Relaxed structures from a DFT study of Mn substituting for Al at the coincidence interface of NiAl(110) with O-terminated α-quartz SiO2(0001)

They can include metastable forms and reference structures, such as a clean host or a free molecule. Learned potentials proposed many of the starting structures, and made any amorphous part.

A slab (Al91MnNi92O96Si40, net moment 7 μB), relaxed in r2SCAN with the first 54 atoms held:
320
Lattice="8.5906 0 0 0 20.2483 0 0 0 36.5" pbc="T T F"
Si 1.721 12.199 15.049
O 2.204 10.683 15.067
Si 1.805 7.101 15.336
Si 5.924 9.851 15.316
Si 1.688 17.089 15.341
Si 6.051 14.707 15.378
Si 6.151 19.43 15.353
Si 1.35 2.234 15.541
Si 5.831 4.633 15.468
O 5.475 0.411 16.125
O 1.165 8.38 16.137
O 6.087 8.532 16.229
O 5.422 11.062 16.289
O 6.557 13.489 16.318
O 2.344 15.921 16.283
O 1.01 3.581 16.354
O 2.326 6.003 16.386
O 5.229 15.69 16.383
O 0.728 17.831 16.438
O 6.41 18.176 16.367
O 6.87 3.853 16.504
Al 2.36 9.73 16.47
O 1.416 0.973 16.603
O 4.889 5.296 16.65
O 1.46 12.817 16.575
Al 8.49 4.444 17.481
Al 3.287 5 17.531
Al 5.874 12.322 17.498
Al 5.809 16.915 17.548
Al 3.006 16.685 17.829
Al 0.069 16.781 17.811
Al 0.117 0.612 17.944
Al 2.833 0.674 17.907
Al 5.644 0.659 17.853
Al 0.334 8.46 17.875
Al 0.188 12.48 17.932
Al 2.891 12.56 17.924
Ni 1.487 14.754 17.912
Al 5.774 8.43 17.958
Ni 4.417 14.513 18.017
Ni 7.367 14.653 18.017
Al 5.869 4.613 18.116
Ni 4.17 10.477 18.078
Ni 1.561 18.764 18.133
Ni 7.201 18.951 18.122
Ni 7.101 2.482 18.219
Ni 1.925 3.15 18.195
Ni 1.363 6.28 18.234
Ni 4.206 18.799 18.171
Ni 4.3 2.659 18.31
Ni 7.466 6.517 18.319
Ni 7.521 10.481 18.267
Ni 2.962 8.428 18.371
Ni 1.549 10.507 18.466
O 3.615 18.621 6.504
O 4.514 12.817 6.594
O 8.093 16.006 6.606
O 0.29 10.148 6.721
O 0.009 0.394 6.843
O 4.61 2.855 6.845
O 8.558 5.29 6.85
O 4.348 7.27 6.87
O 5.251 11.875 7.677
O 0.922 4.361 7.767
O 5.013 16.925 7.784
O 0.912 19.724 7.816
O 5.271 1.83 7.905
O 0.965 9.303 7.919
Si 3.848 18.122 8.015
O 5.217 6.63 8.068
Si 4.05 12.868 8.143
Si 7.526 16.323 8.05
Si 8.335 10.337 8.232
O 6.291 17.476 8.171
Si 8.287 0.368 8.429
Si 4.065 2.82 8.365
Si 8.296 5.2 8.441
Si 3.971 7.627 8.402
O 2.628 12.287 8.579
O 6.916 9.771 8.678
O 6.962 14.954 8.742
O 2.579 17.401 8.698
O 2.62 2.279 8.758
O 7.056 4.423 9.072
O 2.669 7.04 9.105
O 4.365 9.041 9.066
O 0.115 11.643 9.105
O 4.423 14.098 9.107
O 8.552 17.044 9.091
O 4.402 19.227 9.071
O 7.015 19.919 9.057
O 0.128 1.599 9.386
O 4.447 3.979 9.424
O 0.092 6.423 9.422
Si 5.734 9.573 9.749
Si 1.529 12.127 9.747
Si 5.807 14.618 9.796
Si 1.382 17.335 9.763
Si 5.695 19.638 9.929
Si 1.564 2.074 9.953
Si 5.845 4.386 10.13
Si 1.427 6.997 10.13
O 5.403 10.953 10.513
O 1.347 13.518 10.525
O 1.288 18.725 10.611
O 5.353 0.792 10.682
O 1.101 8.476 10.689
O 5.47 15.913 10.69
O 1.326 3.46 10.763
O 5.668 5.838 10.816
O 6.234 8.46 10.813
O 2.006 10.986 10.79
O 6.307 13.432 10.78
O 1.712 16.149 10.815
O 2.147 0.959 10.964
O 6 18.515 11.057
O 6.156 3.274 11.268
O 1.823 5.998 11.356
Si 1.655 9.666 11.636
Si 5.829 12.111 11.556
Si 1.589 14.736 11.551
Si 6.063 7.129 11.69
Si 5.788 17.074 11.746
Si 1.777 19.813 11.689
Si 5.725 1.823 11.849
Si 1.515 4.523 11.953
O 3.014 9.156 12.33
O 2.978 14.537 12.371
O 7.461 6.892 12.469
O 7.064 11.631 12.46
O 4.531 12.421 12.476
O 0.285 14.746 12.535
O 3.07 19.315 12.513
O 7.15 16.767 12.577
O 4.382 2.006 12.743
O 0.518 10.003 12.728
O 4.487 17.105 12.73
O 0.58 20.116 12.73
O 6.929 1.28 12.767
O 0.125 4.592 12.815
O 4.872 7.338 12.763
O 2.749 4.112 12.925
Si 3.886 13.626 13.338
Si 3.948 8.472 13.431
Si 8.174 15.881 13.443
Si 8.122 11.023 13.493
Si 3.876 18.368 13.533
Si 8.121 0.66 13.641
Si 8.047 5.869 13.562
Si 3.683 3.058 13.719
O 0.822 16.734 14.042
O 4.851 9.607 14.132
O 5.101 14.36 14.114
O 5.176 19.108 14.118
O 0.358 12.251 14.18
O 0.23 1.899 14.435
O 0.664 6.549 14.374
O 4.874 3.826 14.499
O 2.901 13.115 14.499
O 6.825 5.527 14.576
O 3.068 7.731 14.569
O 7.354 10.218 14.66
O 7.588 19.859 14.744
O 2.796 2.309 14.84
O 7.402 15.331 14.755
O 2.925 17.974 14.787
Ni 7.176 16.691 19.715
Ni 4.482 12.614 19.766
Ni 7.213 12.615 19.828
Ni 1.526 16.65 19.845
Ni 4.453 16.68 19.776
Ni 7.222 0.535 19.926
Al 0.118 14.621 19.903
Al 2.967 14.636 19.876
Al 5.85 14.645 19.904
Ni 1.516 0.438 19.989
Ni 4.36 0.495 19.993
Al 0.159 2.542 19.962
Ni 7.339 4.529 20.027
Ni 4.299 4.557 20.017
Al 5.811 6.53 20.039
Al 2.99 6.613 20.007
Ni 7.273 8.546 19.994
Al 5.838 10.589 19.982
Ni 1.551 12.594 20.021
Al 0.062 18.701 19.982
Al 5.801 18.745 19.988
Al 5.796 2.548 20.131
Ni 1.558 4.579 20.139
Ni 4.518 8.582 20.127
Al 2.919 18.692 20.057
Al 2.913 2.481 20.179
Al 0.157 6.571 20.218
Ni 1.478 8.593 20.244
Al 0.076 10.597 20.239
Al 3.06 10.561 20.168
Ni 1.539 14.641 21.89
Ni 7.241 14.646 21.927
Ni 4.418 14.665 21.907
Al 0.06 16.657 21.89
Al 2.976 16.659 21.9
Al 5.837 16.677 21.904
Al 0.079 0.48 22.007
Al 5.829 0.482 22.02
Ni 7.288 2.507 22.028
Al 0.077 12.642 22.019
Al 3.017 12.638 21.995
Al 5.82 12.639 21.958
Ni 1.476 18.685 22.007
Ni 4.411 18.687 21.99
Ni 7.248 18.704 22.003
Al 2.942 0.464 22.051
Ni 1.484 2.498 22.096
Ni 4.388 2.501 22.093
Al 0.106 4.531 22.118
Al 2.967 4.533 22.125
Al 5.828 4.525 22.071
Ni 4.408 6.545 22.053
Ni 7.231 6.528 22.094
Ni 1.59 6.559 22.138
Al 2.997 8.574 22.13
Al 5.866 8.566 22.103
Ni 1.569 10.613 22.136
Ni 4.455 10.601 22.108
Ni 7.203 10.625 22.113
Al 0.077 8.575 22.154
Al 2.959 14.65 23.946
Ni 1.514 16.671 23.89
Ni 4.412 0.477 24.042
Ni 1.558 12.621 24.035
Al 0.102 14.646 23.96
Al 5.823 14.656 23.966
Ni 4.412 16.681 23.959
Ni 7.237 16.671 23.996
Al 0.078 18.701 24.025
Al 2.952 18.7 23.974
Al 5.832 18.696 24.023
Ni 1.501 0.493 24.072
Ni 7.259 0.481 24.057
Al 0.086 2.514 24.113
Al 2.956 2.504 24.096
Al 5.846 2.494 24.091
Ni 4.42 4.506 24.136
Al 2.998 6.546 24.147
Al 5.821 6.545 24.138
Al 0.102 6.553 24.125
Ni 4.419 8.571 24.126
Ni 7.262 8.578 24.147
Al 0.095 10.606 24.099
Al 2.985 10.602 24.104
Al 5.835 10.611 24.126
Ni 4.415 12.626 24.088
Ni 7.219 12.638 24.059
Ni 1.531 4.545 24.154
Ni 7.252 4.539 24.154
Ni 1.537 8.581 24.16
Ni 4.346 14.674 25.944
Al 0.167 16.671 25.938
Al 2.904 16.667 25.913
Al 2.989 0.486 26.047
Al 0.094 12.627 26.004
Ni 1.538 14.62 26.004
Ni 7.286 14.668 25.972
Ni 1.562 18.727 25.996
Ni 4.332 18.672 25.963
Al 5.832 0.403 26.096
Al 0.084 0.469 26.115
Ni 1.539 2.504 26.107
Ni 4.417 2.491 26.104
Ni 7.245 2.489 26.114
Ni 1.564 6.561 26.124
Ni 7.249 6.557 26.131
Al 2.989 8.584 26.135
Al 5.819 8.582 26.138
Ni 1.527 10.595 26.105
Ni 4.405 10.606 26.087
Ni 7.261 10.611 26.107
Al 2.991 12.611 26.108
Al 5.778 16.663 26.082
Ni 7.264 18.643 26.054
Al 0.107 4.542 26.182
Al 2.977 4.518 26.152
Al 5.827 4.527 26.184
Ni 4.4 6.554 26.203
Al 0.103 8.551 26.182
Al 5.774 12.7 26.207
Ni 1.477 12.635 27.936
Ni 7.347 12.612 27.947
Ni 4.163 16.568 27.888
Ni 7.409 16.631 27.85
Ni 1.646 0.502 27.973
Ni 4.398 0.458 27.998
Ni 5.835 14.716 27.96
Ni 1.528 16.597 27.981
Ni 5.68 18.577 27.997
Ni 7.202 0.441 28.078
Ni 1.562 4.464 28.069
Ni 0.119 6.465 28.103
Ni 1.574 8.632 28.087
Ni 4.386 8.659 28.071
Ni 7.24 8.651 28.088
Al 3.018 14.525 28.084
Al 0.06 14.597 28.124
Al 3.019 18.666 28.138
Mn 0.224 18.761 28.078
Al 0.106 2.435 28.208
Al 5.827 2.443 28.168
Al 3.004 2.497 28.23
Ni 7.268 4.469 28.154
Ni 4.375 4.578 28.17
Al 5.913 6.643 28.22
Al 5.84 10.648 28.154
Al 0.113 10.651 28.222
Al 2.957 10.675 28.165
Al 2.871 6.574 28.267
Al 5.772 16.656 29.543
Al 0.102 7.991 29.787
Al 0.026 16.932 29.875
Al 6.947 19.088 29.866
Al 5.842 4.54 29.997

A slab (Al91MnNi92O96Si40, net moment 6.8 μB), relaxed in r2SCAN with the first 54 atoms held:
320
Lattice="8.5906 0 0 0 20.2483 0 0 0 36.5" pbc="T T F"
Si 1.721 12.199 15.049
O 2.204 10.683 15.067
Si 1.805 7.101 15.336
Si 5.924 9.851 15.316
Si 1.688 17.089 15.341
Si 6.051 14.707 15.378
Si 6.151 19.43 15.353
Si 1.35 2.234 15.541
Si 5.831 4.633 15.468
O 5.475 0.411 16.125
O 1.165 8.38 16.137
O 6.087 8.532 16.229
O 5.422 11.062 16.289
O 6.557 13.489 16.318
O 2.344 15.921 16.283
O 1.01 3.581 16.354
O 2.326 6.003 16.386
O 5.229 15.69 16.383
O 0.728 17.831 16.438
O 6.41 18.176 16.367
O 6.87 3.853 16.504
Al 2.36 9.73 16.47
O 1.416 0.973 16.603
O 4.889 5.296 16.65
O 1.46 12.817 16.575
Al 8.49 4.444 17.481
Al 3.287 5 17.531
Al 5.874 12.322 17.498
Al 5.809 16.915 17.548
Al 3.006 16.685 17.829
Al 0.069 16.781 17.811
Al 0.117 0.612 17.944
Al 2.833 0.674 17.907
Al 5.644 0.659 17.853
Al 0.334 8.46 17.875
Al 0.188 12.48 17.932
Al 2.891 12.56 17.924
Ni 1.487 14.754 17.912
Al 5.774 8.43 17.958
Ni 4.417 14.513 18.017
Ni 7.367 14.653 18.017
Al 5.869 4.613 18.116
Ni 4.17 10.477 18.078
Ni 1.561 18.764 18.133
Ni 7.201 18.951 18.122
Ni 7.101 2.482 18.219
Ni 1.925 3.15 18.195
Ni 1.363 6.28 18.234
Ni 4.206 18.799 18.171
Ni 4.3 2.659 18.31
Ni 7.466 6.517 18.319
Ni 7.521 10.481 18.267
Ni 2.962 8.428 18.371
Ni 1.549 10.507 18.466
O 3.617 18.619 6.503
O 4.514 12.818 6.594
O 8.092 16.006 6.605
O 0.291 10.149 6.721
O 0.011 0.393 6.844
O 4.613 2.854 6.845
O 8.557 5.292 6.85
O 4.348 7.27 6.87
O 5.251 11.876 7.677
O 0.923 4.362 7.766
O 5.014 16.925 7.786
O 0.913 19.724 7.818
O 5.272 1.83 7.906
O 0.965 9.304 7.918
Si 7.527 16.323 8.049
Si 3.849 18.122 8.016
O 5.217 6.63 8.069
Si 4.05 12.869 8.143
Si 8.335 10.337 8.232
O 6.293 17.476 8.171
Si 8.288 0.369 8.43
Si 4.067 2.82 8.366
Si 8.297 5.2 8.44
Si 3.971 7.627 8.402
O 2.628 12.287 8.579
O 6.916 9.771 8.678
O 6.962 14.955 8.742
O 2.581 17.402 8.699
O 2.621 2.279 8.757
O 7.056 4.423 9.072
O 2.669 7.04 9.105
O 4.365 9.041 9.066
O 0.115 11.643 9.105
O 4.423 14.099 9.107
O 8.554 17.044 9.089
O 4.404 19.228 9.07
O 7.016 19.92 9.058
O 0.129 1.601 9.385
O 4.447 3.98 9.424
O 0.093 6.423 9.422
Si 5.734 9.573 9.749
Si 1.529 12.128 9.747
Si 5.807 14.618 9.795
Si 1.383 17.335 9.763
Si 5.695 19.638 9.929
Si 1.565 2.074 9.953
Si 5.846 4.386 10.13
Si 1.427 6.998 10.13
O 5.404 10.953 10.512
O 1.347 13.518 10.525
O 1.287 18.725 10.611
O 5.352 0.792 10.682
O 1.101 8.477 10.688
O 5.47 15.913 10.69
O 1.328 3.461 10.763
O 5.669 5.838 10.816
O 6.234 8.461 10.814
O 2.007 10.986 10.79
O 6.307 13.432 10.78
O 1.712 16.149 10.815
O 2.147 0.959 10.963
O 6 18.515 11.057
O 6.157 3.275 11.268
O 1.823 5.999 11.357
Si 1.655 9.666 11.636
Si 5.829 12.111 11.555
Si 1.588 14.736 11.551
Si 6.063 7.13 11.69
Si 5.788 17.074 11.746
Si 1.777 19.814 11.689
Si 5.725 1.824 11.849
Si 1.515 4.524 11.953
O 3.014 9.156 12.33
O 2.978 14.537 12.372
O 7.461 6.893 12.469
O 7.064 11.631 12.46
O 4.531 12.422 12.475
O 0.285 14.746 12.535
O 3.07 19.316 12.513
O 7.15 16.767 12.577
O 4.381 2.007 12.743
O 0.517 10.004 12.728
O 4.487 17.106 12.73
O 0.58 20.117 12.729
O 6.928 1.28 12.767
O 0.125 4.592 12.815
O 4.872 7.339 12.763
O 2.749 4.113 12.926
Si 3.886 13.626 13.338
Si 3.948 8.472 13.431
Si 8.174 15.881 13.443
Si 8.122 11.023 13.493
Si 3.876 18.369 13.533
Si 8.121 0.66 13.641
Si 8.047 5.869 13.561
Si 3.683 3.058 13.72
O 0.822 16.733 14.042
O 4.851 9.607 14.132
O 5.102 14.36 14.114
O 5.176 19.108 14.118
O 0.358 12.251 14.18
O 0.23 1.9 14.435
O 0.664 6.548 14.374
O 4.874 3.826 14.5
O 2.901 13.115 14.499
O 6.825 5.527 14.576
O 3.068 7.731 14.569
O 7.354 10.218 14.66
O 7.588 19.859 14.744
O 2.796 2.309 14.84
O 7.402 15.331 14.755
O 2.925 17.975 14.787
Ni 7.176 16.691 19.717
Ni 4.482 12.614 19.768
Ni 7.213 12.614 19.829
Ni 1.525 16.649 19.848
Ni 4.454 16.679 19.779
Ni 7.222 0.533 19.927
Al 0.118 14.621 19.905
Al 2.967 14.636 19.875
Al 5.851 14.645 19.904
Ni 1.516 0.437 19.987
Ni 4.359 0.492 19.992
Al 0.157 2.54 19.962
Ni 7.339 4.529 20.025
Ni 4.3 4.555 20.017
Al 5.812 6.528 20.039
Al 2.989 6.612 20.006
Ni 7.273 8.547 19.994
Al 5.837 10.588 19.98
Ni 1.552 12.593 20.02
Al 0.062 18.698 19.986
Al 5.801 18.742 19.992
Al 5.795 2.545 20.13
Ni 1.557 4.577 20.138
Ni 4.518 8.58 20.125
Al 2.919 18.689 20.058
Al 2.914 2.479 20.177
Al 0.156 6.569 20.217
Ni 1.478 8.593 20.243
Al 0.077 10.596 20.237
Al 3.06 10.559 20.168
Ni 1.544 14.635 21.89
Ni 7.24 14.641 21.93
Ni 4.42 14.656 21.906
Al 0.064 16.653 21.897
Al 2.978 16.654 21.904
Al 5.837 16.672 21.911
Al 0.077 0.473 22.003
Al 2.945 0.459 22.048
Al 5.824 0.475 22.019
Ni 7.283 2.498 22.03
Ni 4.407 6.537 22.049
Al 0.079 12.638 22.015
Al 3.018 12.633 21.996
Al 5.822 12.635 21.959
Ni 1.485 18.677 22.014
Ni 4.406 18.68 21.998
Ni 7.246 18.695 22.013
Ni 1.483 2.495 22.087
Ni 4.389 2.5 22.093
Al 0.104 4.527 22.115
Al 2.963 4.53 22.123
Al 5.83 4.521 22.071
Ni 7.231 6.526 22.096
Ni 1.589 6.56 22.137
Al 2.999 8.57 22.128
Al 5.864 8.561 22.1
Ni 1.57 10.609 22.134
Ni 4.456 10.597 22.106
Ni 7.204 10.62 22.105
Al 0.077 8.572 22.153
Ni 1.53 16.662 23.901
Ni 1.508 0.49 24.049
Ni 4.407 0.474 24.046
Ni 7.248 0.472 24.05
Ni 1.556 12.609 24.03
Ni 7.226 12.628 24.049
Al 0.102 14.641 23.955
Al 2.967 14.646 23.95
Al 5.825 14.656 23.98
Ni 4.407 16.684 23.971
Ni 7.238 16.668 23.999
Al 0.093 18.696 24.026
Al 2.947 18.699 24.003
Al 5.824 18.693 24.03
Al 0.086 2.514 24.101
Al 2.952 2.503 24.093
Al 5.841 2.492 24.098
Ni 4.416 4.503 24.132
Al 2.997 6.544 24.143
Al 5.819 6.539 24.135
Al 0.102 6.551 24.125
Ni 4.42 8.568 24.122
Ni 7.257 8.572 24.142
Al 0.094 10.602 24.096
Al 2.989 10.599 24.101
Al 5.835 10.608 24.121
Ni 4.419 12.625 24.089
Ni 1.527 4.544 24.152
Ni 7.254 4.534 24.156
Ni 1.541 8.578 24.158
Al 0.179 16.66 25.931
Al 2.914 16.677 25.945
Al 2.953 0.485 26.042
Al 0.092 12.63 26.016
Ni 1.542 14.617 25.979
Ni 4.342 14.683 25.966
Ni 7.3 14.677 25.98
Ni 4.338 18.696 26.001
Ni 7.289 18.668 26.033
Al 5.828 0.417 26.099
Al 0.104 0.485 26.054
Ni 1.532 2.509 26.103
Ni 4.399 2.483 26.112
Ni 7.256 2.497 26.115
Al 2.975 4.519 26.146
Ni 1.566 6.561 26.125
Ni 7.244 6.553 26.13
Al 2.992 8.581 26.131
Al 5.819 8.579 26.133
Ni 1.534 10.587 26.094
Ni 4.411 10.611 26.092
Ni 7.256 10.601 26.093
Al 2.998 12.617 26.106
Al 5.785 16.664 26.087
Ni 1.54 18.724 26.057
Al 0.105 4.548 26.183
Al 5.82 4.524 26.177
Ni 4.399 6.552 26.196
Al 0.102 8.549 26.173
Al 5.782 12.706 26.193
Ni 7.451 16.713 27.843
Ni 1.505 12.599 27.92
Ni 7.32 12.596 27.948
Ni 4.18 16.584 27.934
Ni 1.564 0.477 27.98
Ni 4.345 0.496 28.015
Ni 7.291 0.504 28.014
Ni 5.88 14.746 27.955
Ni 1.516 16.736 28.005
Ni 5.769 18.555 27.977
Ni 1.569 4.485 28.066
Ni 0.116 6.468 28.102
Ni 1.567 8.62 28.081
Ni 7.244 8.646 28.08
Ni 4.388 8.653 28.067
Al 2.939 14.589 28.088
Al 0.077 18.792 28.108
Al 0.119 2.482 28.219
Al 2.966 2.5 28.234
Al 5.819 2.466 28.159
Ni 7.25 4.487 28.152
Ni 4.368 4.578 28.166
Al 5.906 6.646 28.22
Al 0.111 10.645 28.211
Al 2.955 10.649 28.164
Al 5.844 10.636 28.155
Mn 0.092 14.6 28.166
Al 3.043 18.703 28.161
Al 2.88 6.58 28.268
Al 5.861 16.696 29.545
Al 5.835 20.029 29.695
Al 0.097 7.989 29.79
Al 0.034 16.657 29.909
Al 5.829 4.548 30

A slab (Al91MnNi92O96Si40, net moment 6.8 μB), relaxed in r2SCAN with the first 54 atoms held:
320
Lattice="8.5906 0 0 0 20.2483 0 0 0 36.5" pbc="T T F"
Si 1.721 12.199 15.049
O 2.204 10.683 15.067
Si 1.805 7.101 15.336
Si 5.924 9.851 15.316
Si 1.688 17.089 15.341
Si 6.051 14.707 15.378
Si 6.151 19.43 15.353
Si 1.35 2.234 15.541
Si 5.831 4.633 15.468
O 5.475 0.411 16.125
O 1.165 8.38 16.137
O 6.087 8.532 16.229
O 5.422 11.062 16.289
O 6.557 13.489 16.318
O 2.344 15.921 16.283
O 1.01 3.581 16.354
O 2.326 6.003 16.386
O 5.229 15.69 16.383
O 0.728 17.831 16.438
O 6.41 18.176 16.367
O 6.87 3.853 16.504
Al 2.36 9.73 16.47
O 1.416 0.973 16.603
O 4.889 5.296 16.65
O 1.46 12.817 16.575
Al 8.49 4.444 17.481
Al 3.287 5 17.531
Al 5.874 12.322 17.498
Al 5.809 16.915 17.548
Al 3.006 16.685 17.829
Al 0.069 16.781 17.811
Al 0.117 0.612 17.944
Al 2.833 0.674 17.907
Al 5.644 0.659 17.853
Al 0.334 8.46 17.875
Al 0.188 12.48 17.932
Al 2.891 12.56 17.924
Ni 1.487 14.754 17.912
Al 5.774 8.43 17.958
Ni 4.417 14.513 18.017
Ni 7.367 14.653 18.017
Al 5.869 4.613 18.116
Ni 4.17 10.477 18.078
Ni 1.561 18.764 18.133
Ni 7.201 18.951 18.122
Ni 7.101 2.482 18.219
Ni 1.925 3.15 18.195
Ni 1.363 6.28 18.234
Ni 4.206 18.799 18.171
Ni 4.3 2.659 18.31
Ni 7.466 6.517 18.319
Ni 7.521 10.481 18.267
Ni 2.962 8.428 18.371
Ni 1.549 10.507 18.466
O 3.618 18.618 6.503
O 4.515 12.816 6.594
O 8.093 16.005 6.605
O 0.291 10.148 6.721
O 0.012 0.39 6.845
O 4.613 2.854 6.845
O 8.557 5.292 6.849
O 4.349 7.269 6.87
O 5.252 11.876 7.678
O 0.922 4.362 7.765
O 5.013 16.925 7.786
O 0.914 19.722 7.82
O 5.273 1.83 7.907
O 0.966 9.303 7.919
Si 7.527 16.324 8.049
Si 3.849 18.123 8.016
O 5.218 6.63 8.07
Si 4.05 12.869 8.143
Si 8.336 10.337 8.232
O 6.292 17.476 8.17
Si 8.289 0.368 8.431
Si 4.067 2.82 8.366
Si 8.297 5.2 8.44
Si 3.971 7.627 8.402
O 2.629 12.287 8.579
O 6.917 9.771 8.678
O 6.962 14.955 8.742
O 2.581 17.402 8.7
O 2.621 2.279 8.757
O 7.056 4.423 9.072
O 2.669 7.04 9.105
O 4.365 9.041 9.065
O 0.115 11.643 9.105
O 4.424 14.099 9.107
O 8.554 17.045 9.088
O 4.404 19.229 9.07
O 7.016 19.919 9.058
O 0.129 1.6 9.385
O 4.447 3.979 9.425
O 0.093 6.423 9.421
Si 5.735 9.573 9.749
Si 1.529 12.128 9.747
Si 5.808 14.618 9.795
Si 1.383 17.335 9.763
Si 5.695 19.638 9.929
Si 1.565 2.074 9.953
Si 5.846 4.386 10.13
Si 1.427 6.998 10.13
O 5.404 10.953 10.512
O 1.347 13.518 10.525
O 1.287 18.725 10.611
O 5.352 0.792 10.682
O 1.101 8.476 10.689
O 5.47 15.913 10.69
O 1.328 3.461 10.763
O 5.669 5.838 10.816
O 6.234 8.461 10.814
O 2.007 10.986 10.79
O 6.308 13.432 10.779
O 1.711 16.149 10.815
O 2.147 0.958 10.963
O 5.999 18.515 11.058
O 6.157 3.275 11.268
O 1.823 5.999 11.356
Si 1.655 9.666 11.636
Si 5.829 12.111 11.555
Si 1.588 14.736 11.551
Si 6.063 7.13 11.69
Si 5.788 17.074 11.747
Si 1.777 19.813 11.689
Si 5.725 1.824 11.849
Si 1.515 4.524 11.953
O 3.014 9.156 12.33
O 2.977 14.537 12.372
O 7.461 6.893 12.469
O 7.064 11.631 12.461
O 4.531 12.422 12.475
O 0.285 14.746 12.535
O 3.07 19.315 12.512
O 7.151 16.767 12.577
O 4.381 2.007 12.743
O 0.517 10.004 12.728
O 4.487 17.105 12.73
O 0.581 20.117 12.73
O 6.929 1.28 12.767
O 0.125 4.592 12.814
O 4.872 7.339 12.763
O 2.749 4.113 12.926
Si 3.886 13.626 13.338
Si 3.948 8.472 13.431
Si 8.174 15.881 13.443
Si 8.122 11.024 13.493
Si 3.876 18.368 13.533
Si 8.121 0.66 13.641
Si 8.047 5.869 13.561
Si 3.683 3.058 13.72
O 0.822 16.733 14.042
O 4.851 9.607 14.132
O 5.102 14.36 14.113
O 5.176 19.108 14.118
O 0.358 12.251 14.18
O 0.23 1.9 14.435
O 0.664 6.548 14.374
O 4.873 3.826 14.5
O 2.901 13.115 14.499
O 6.825 5.526 14.576
O 3.068 7.731 14.569
O 7.354 10.218 14.66
O 7.588 19.859 14.744
O 2.796 2.309 14.84
O 7.402 15.331 14.755
O 2.925 17.975 14.787
Ni 7.177 16.691 19.719
Ni 4.481 12.614 19.768
Ni 7.213 12.614 19.827
Ni 1.525 16.649 19.847
Ni 4.455 16.679 19.779
Ni 7.222 0.533 19.927
Al 0.119 14.62 19.903
Al 2.966 14.635 19.872
Al 5.852 14.645 19.9
Ni 1.517 0.437 19.986
Ni 4.359 0.491 19.992
Al 0.158 2.54 19.961
Ni 7.337 4.528 20.025
Ni 4.299 4.555 20.017
Al 5.81 6.528 20.039
Al 2.988 6.612 20.007
Ni 7.271 8.546 19.998
Al 5.836 10.587 19.982
Ni 1.553 12.591 20.02
Al 0.063 18.698 19.986
Al 5.801 18.743 19.991
Al 5.794 2.545 20.13
Ni 1.557 4.577 20.14
Ni 4.518 8.579 20.128
Al 2.919 18.688 20.057
Al 2.914 2.48 20.178
Al 0.155 6.57 20.218
Ni 1.478 8.593 20.246
Al 0.076 10.594 20.239
Al 3.061 10.556 20.169
Ni 1.547 14.633 21.886
Ni 7.241 14.643 21.923
Ni 4.42 14.658 21.895
Al 0.069 16.653 21.897
Al 2.979 16.654 21.902
Al 5.837 16.672 21.91
Al 0.078 0.474 22.002
Al 2.945 0.46 22.048
Al 5.823 0.475 22.019
Ni 7.282 2.497 22.029
Al 0.079 12.637 22.014
Al 3.022 12.632 21.991
Al 5.821 12.635 21.955
Ni 1.488 18.679 22.014
Ni 4.405 18.68 21.996
Ni 7.247 18.694 22.01
Ni 1.483 2.497 22.087
Ni 4.388 2.499 22.094
Al 0.102 4.527 22.115
Al 2.963 4.531 22.125
Al 5.827 4.52 22.073
Ni 4.407 6.537 22.051
Ni 7.228 6.522 22.093
Ni 1.586 6.56 22.137
Al 3 8.569 22.132
Al 5.862 8.56 22.106
Ni 1.571 10.606 22.137
Ni 4.457 10.596 22.112
Ni 7.2 10.621 22.113
Al 0.071 8.572 22.156
Al 0.108 14.64 23.946
Al 2.974 14.646 23.943
Ni 1.538 16.661 23.904
Ni 1.509 0.492 24.048
Ni 4.406 0.475 24.048
Ni 7.25 0.473 24.046
Ni 1.57 12.608 24.017
Ni 7.217 12.627 24.043
Al 5.822 14.657 23.965
Ni 4.406 16.686 23.971
Ni 7.239 16.669 23.995
Al 0.096 18.696 24.02
Al 2.948 18.699 24.004
Al 5.824 18.693 24.027
Al 0.085 2.513 24.101
Al 2.952 2.503 24.094
Al 5.84 2.492 24.097
Ni 4.414 4.508 24.138
Al 2.994 6.545 24.142
Al 5.819 6.541 24.14
Al 0.095 6.551 24.124
Ni 4.424 8.571 24.134
Al 0.09 10.603 24.102
Al 2.99 10.598 24.11
Al 5.833 10.608 24.135
Ni 4.419 12.623 24.09
Ni 1.524 4.545 24.152
Ni 7.251 4.534 24.157
Ni 1.532 8.578 24.152
Ni 7.249 8.577 24.156
Al 0.182 16.66 25.924
Al 2.953 0.479 26.047
Al 0.11 12.629 25.978
Ni 1.555 14.619 25.97
Ni 4.352 14.682 25.954
Ni 7.298 14.673 25.952
Al 2.917 16.676 25.959
Ni 4.336 18.692 26.001
Ni 7.298 18.659 26.021
Al 5.831 0.41 26.096
Al 0.102 0.48 26.054
Ni 1.53 2.5 26.104
Ni 4.4 2.477 26.112
Ni 7.253 2.492 26.114
Al 2.969 4.511 26.147
Ni 1.555 6.557 26.122
Ni 7.246 6.558 26.138
Al 2.978 8.578 26.12
Ni 1.527 10.596 26.103
Ni 4.405 10.605 26.11
Ni 7.25 10.62 26.128
Al 3.004 12.614 26.115
Al 5.789 16.662 26.083
Ni 1.536 18.717 26.056
Al 0.102 4.543 26.184
Al 5.82 4.522 26.18
Ni 4.391 6.542 26.193
Al 0.102 8.555 26.167
Al 5.808 8.586 26.162
Al 5.784 12.706 26.204
Ni 7.458 16.667 27.849
Ni 1.49 12.641 27.926
Ni 7.394 12.663 27.916
Ni 5.88 14.754 27.949
Ni 4.194 16.59 27.943
Ni 1.56 0.459 27.982
Ni 4.357 0.471 28.018
Ni 7.287 0.491 28.016
Ni 1.498 16.697 28.031
Ni 5.79 18.538 27.956
Ni 1.563 4.464 28.067
Ni 0.116 6.456 28.113
Ni 1.559 8.613 28.076
Ni 4.324 8.598 28.061
Ni 7.264 8.632 28.074
Al 0.106 14.62 28.058
Al 2.992 14.581 28.078
Al 0.069 18.772 28.098
Al 0.115 2.465 28.219
Al 2.967 2.479 28.233
Al 5.818 2.452 28.161
Ni 7.249 4.477 28.154
Ni 4.364 4.559 28.163
Al 5.897 6.64 28.223
Al 2.937 10.647 28.167
Al 0.102 10.654 28.215
Mn 5.812 10.683 28.248
Al 3.032 18.684 28.16
Al 2.859 6.556 28.271
Al 5.868 16.737 29.572
Al 5.847 19.977 29.701
Al 0.093 7.994 29.794
Al 8.587 16.693 29.95
Al 5.824 4.54 29.998
